Relaxed surfaces of CdCu2GeS4 (I-42m)

Miller indices refer to the conventional cell with roughly a = 5.5 Å, c = 10.3 Å. A slab's termination, or an adsorbate's site, needn't be the most stable one. Unless it was free, the lattice is the bulk crystal's, which may come from another functional.

A (001) slab (2 Cd, 4 Cu, 2 Ge and 8 S atoms), relaxed in r2SCAN:
16
Lattice="5.4952 0 0 0 5.4952 0 0 0 24.8541" pbc="T T F"
Cu 0 2.748 8.2
S 1.639 1.415 8.366
S 3.857 4.08 8.366
Cd 0 0 9.758
Ge 2.748 2.748 9.809
S 4.001 1.503 11.21
S 1.494 3.992 11.21
Cu 2.748 0 12.421
Cu 0 2.748 12.433
S 1.254 1.245 13.644
S 4.241 4.25 13.644
Ge 0 0 15.045
Cd 2.748 2.748 15.096
S 4.386 1.332 16.488
S 1.109 4.163 16.488
Cu 2.748 0 16.654

A (001) slab with CdGeS4 beyond the crystal's formula (6 Cd, 10 Cu, 6 Ge and 24 S atoms), relaxed in r2SCAN:
46
Lattice="5.4952 0 0 0 10.9903 0 0 0 30.0911" pbc="T T F"
Cu 2.748 0 8.263
S 4.072 1.649 8.412
S 1.514 3.959 8.399
S 3.982 7.032 8.399
S 1.423 9.341 8.412
Cd 0 5.495 9.628
Cd 0 0 9.743
Ge 2.713 2.825 9.772
Ge 2.783 8.165 9.772
S 1.509 1.505 11.225
S 4.011 4.016 11.22
S 1.484 6.975 11.22
S 3.987 9.485 11.225
Cu 2.748 0 12.399
Cu 5.492 2.749 12.388
Cu 2.748 5.495 12.384
Cu 0.003 8.241 12.388
S 4.249 1.25 13.642
S 1.249 4.247 13.646
S 4.246 6.743 13.646
S 1.247 9.74 13.642
Ge 0 0 15.045
Cd 2.748 2.748 15.046
Ge 0 5.495 15.046
Cd 2.747 8.243 15.046
S 1.249 1.248 16.445
S 4.249 4.245 16.449
S 1.247 6.745 16.449
S 4.246 9.742 16.445
Cu 2.748 0 17.707
Cu 5.492 2.746 17.703
Cu 2.748 5.495 17.693
Cu 0.003 8.244 17.703
S 4.011 1.48 18.871
S 1.509 3.99 18.866
S 3.987 7 18.866
S 1.484 9.511 18.871
Ge 2.713 2.67 20.319
Cd 0 5.495 20.348
Ge 2.783 8.32 20.319
Cd 0 0 20.463
S 1.514 1.537 21.692
S 4.072 3.846 21.679
S 1.423 7.144 21.679
S 3.982 9.454 21.692
Cu 2.748 5.495 21.828

A (001) slab with Ge4S6 beyond the crystal's formula (4 Cd, 8 Cu, 8 Ge and 22 S atoms), relaxed in r2SCAN:
42
Lattice="5.4952 0 0 0 10.9903 0 0 0 30.0911" pbc="T T F"
S 4.311 2.862 7.842
S 4.159 9.821 8.343
Ge 1.152 3.477 8.487
Ge 4.829 0.883 8.558
S 1.49 1.166 8.718
Cu 3.027 10.954 10.04
Cu 5.125 8.857 10.108
S 3.973 7.094 10.922
S 1.57 4.047 10.962
S 1.521 9.557 11.083
S 4.137 1.53 11.235
Cd 5.407 5.494 12.263
Ge 2.684 2.757 12.415
Ge 2.745 8.192 12.413
Cd 0.03 10.927 12.639
S 3.959 4.022 13.781
S 1.457 6.934 13.758
S 1.497 1.555 13.901
S 3.92 9.439 13.891
Cu 2.678 5.451 15.039
Cu 0.014 8.198 15.008
Cu 2.761 0.044 15.083
Cu 5.426 2.792 15.052
S 4.244 6.688 16.191
S 1.173 9.795 16.2
S 4.204 1.309 16.333
S 1.212 4.221 16.31
Cd 2.777 8.306 17.452
Ge 5.493 0.051 17.678
Ge 5.432 5.486 17.677
Cd 2.659 2.749 17.828
S 1.389 6.713 18.856
S 4.268 9.676 19.008
S 4.317 4.196 19.129
S 1.226 1.148 19.169
Cu 2.378 10.376 19.983
Cu 0.28 8.28 20.051
S 4.238 7.077 21.373
Ge 2.082 7.36 21.534
Ge 3.899 4.766 21.604
S 1.411 9.412 21.749
S 1.564 5.381 22.249
